Relaxed surfaces of Fe3Pt3V2 (P4/mmm)

Miller indices refer to the conventional cell with roughly a = 2.7 Å, c = 14.2 Å. A slab's termination, or an adsorbate's site, needn't be the most stable one. Unless it was free, the lattice is the bulk crystal's, which may come from another functional.

A (001) slab (6 Fe, 6 Pt and 4 V atoms), relaxed in RPBE with the first 8 atoms held:
16
Lattice="2.7581 0 0 0 2.7581 0 0 0 41.9216" pbc="T T F"
Fe 1.379 1.379 6.072
Fe 0 0 7.579
Fe 1.379 1.379 9.17
Pt 0 0 11.083
V 1.379 1.379 12.976
Pt 0 0 14.92
V 1.379 1.379 16.863
Pt 0 0 18.757
Fe 1.379 1.379 20.666
Fe 0 0 22.239
Fe 1.379 1.379 23.813
Pt 0 0 25.721
V 1.379 1.379 27.618
Pt 0 0 29.553
V 1.379 1.379 31.514
Pt 0 0 33.287

A (001) slab with O added as an adsorbate (30 Fe, 1 O, 30 Pt and 20 V atoms, net moment 0.3 μB), relaxed in RPBE with the first 40 atoms held:
81
Lattice="2.7581 5.5162 0 -5.5162 2.7581 0 0 0 41.9216" pbc="T T F"
Pt 0 0 6.136
Pt -2.758 2.758 6.136
Pt 0 2.758 6.136
Pt -2.758 5.516 6.136
Pt 0 5.516 6.136
V -1.379 1.379 7.909
V -4.137 4.137 7.909
V -1.379 4.137 7.909
V 1.379 4.137 7.909
V -1.379 6.895 7.909
Pt 0 0 9.867
Pt -2.758 2.758 9.867
Pt 0 2.758 9.867
Pt -2.758 5.516 9.867
Pt 0 5.516 9.867
V -1.379 1.379 11.81
V -4.137 4.137 11.81
V -1.379 4.137 11.81
V 1.379 4.137 11.81
V -1.379 6.895 11.81
Pt 0 0 13.704
Pt -2.758 2.758 13.704
Pt 0 2.758 13.704
Pt -2.758 5.516 13.704
Pt 0 5.516 13.704
Fe -1.379 1.379 15.612
Fe -4.137 4.137 15.612
Fe -1.379 4.137 15.612
Fe 1.379 4.137 15.612
Fe -1.379 6.895 15.612
Fe 0 0 17.184
Fe -2.758 2.758 17.184
Fe 0 2.758 17.184
Fe -2.758 5.516 17.184
Fe 0 5.516 17.184
Fe -1.379 1.379 18.757
Fe -4.137 4.137 18.757
Fe -1.379 4.137 18.757
Fe 1.379 4.137 18.757
Fe -1.379 6.895 18.757
Pt 0 0 20.663
Pt -2.758 2.758 20.664
Pt 0 2.758 20.664
Pt -2.758 5.516 20.664
Pt 0 5.516 20.664
V -1.379 1.38 22.558
V -4.137 4.137 22.558
V -1.379 4.137 22.559
V 1.378 4.137 22.558
V -1.379 6.895 22.558
Pt 0 0 24.5
Pt -2.758 2.758 24.502
Pt 0 2.758 24.502
Pt -2.758 5.516 24.502
Pt 0 5.517 24.502
V -1.375 1.376 26.444
V -4.141 4.133 26.444
V -1.379 4.137 26.44
V 1.382 4.141 26.444
V -1.383 6.899 26.444
Pt -2.758 2.759 28.335
Pt -0.001 2.758 28.335
Pt -2.757 5.516 28.335
Pt 0 5.515 28.335
Pt 0 0 28.354
Fe -1.389 1.391 30.244
Fe -4.125 4.147 30.244
Fe 1.367 4.127 30.244
Fe -1.369 6.883 30.244
Fe -1.379 4.137 30.255
Fe 0 0 31.752
Fe -2.758 2.758 31.851
Fe 0 2.758 31.851
Fe -2.758 5.516 31.851
Fe 0 5.516 31.851
Fe -1.379 4.137 33.346
Fe -1.4 1.362 33.384
Fe 1.396 4.116 33.384
Fe -4.154 4.158 33.384
Fe -1.358 6.912 33.384
O 0 0 34.033

A (001) slab (30 Fe, 30 Pt and 20 V atoms, net moment 0.3 μB), relaxed in RPBE with the first 40 atoms held:
80
Lattice="2.7581 5.5162 0 -5.5162 2.7581 0 0 0 41.9216" pbc="T T F"
Pt 0 0 6.136
Pt -2.758 2.758 6.136
Pt 0 2.758 6.136
Pt -2.758 5.516 6.136
Pt 0 5.516 6.136
V -1.379 1.379 7.909
V -4.137 4.137 7.909
V -1.379 4.137 7.909
V 1.379 4.137 7.909
V -1.379 6.895 7.909
Pt 0 0 9.867
Pt -2.758 2.758 9.867
Pt 0 2.758 9.867
Pt -2.758 5.516 9.867
Pt 0 5.516 9.867
V -1.379 1.379 11.81
V -4.137 4.137 11.81
V -1.379 4.137 11.81
V 1.379 4.137 11.81
V -1.379 6.895 11.81
Pt 0 0 13.704
Pt -2.758 2.758 13.704
Pt 0 2.758 13.704
Pt -2.758 5.516 13.704
Pt 0 5.516 13.704
Fe -1.379 1.379 15.612
Fe -4.137 4.137 15.612
Fe -1.379 4.137 15.612
Fe 1.379 4.137 15.612
Fe -1.379 6.895 15.612
Fe 0 0 17.184
Fe -2.758 2.758 17.184
Fe 0 2.758 17.184
Fe -2.758 5.516 17.184
Fe 0 5.516 17.184
Fe -1.379 1.379 18.757
Fe -4.137 4.137 18.757
Fe -1.379 4.137 18.757
Fe 1.379 4.137 18.757
Fe -1.379 6.895 18.757
Pt 0 0 20.664
Pt -2.758 2.758 20.664
Pt 0 2.758 20.664
Pt -2.758 5.516 20.664
Pt 0 5.516 20.664
V -1.379 1.379 22.558
V -4.137 4.137 22.558
V -1.379 4.137 22.558
V 1.379 4.137 22.558
V -1.379 6.895 22.558
Pt 0 0 24.5
Pt -2.758 2.758 24.5
Pt 0 2.758 24.5
Pt -2.759 5.516 24.5
Pt 0 5.517 24.5
V -1.379 1.379 26.443
V -4.137 4.137 26.443
V -1.379 4.137 26.442
V 1.379 4.138 26.443
V -1.38 6.895 26.443
Pt 0 0 28.337
Pt -2.758 2.758 28.334
Pt 0 2.758 28.334
Pt -2.758 5.516 28.334
Pt 0 5.516 28.334
Fe -1.382 1.38 30.245
Fe -4.137 4.14 30.245
Fe -1.379 4.137 30.242
Fe 1.379 4.134 30.245
Fe -1.376 6.895 30.245
Fe 0 0 31.827
Fe -2.758 2.76 31.835
Fe -0.002 2.758 31.835
Fe -2.756 5.517 31.835
Fe 0 5.514 31.835
Fe -1.384 1.356 33.344
Fe -4.161 4.143 33.344
Fe -1.379 4.137 33.334
Fe 1.402 4.132 33.344
Fe -1.374 6.919 33.344
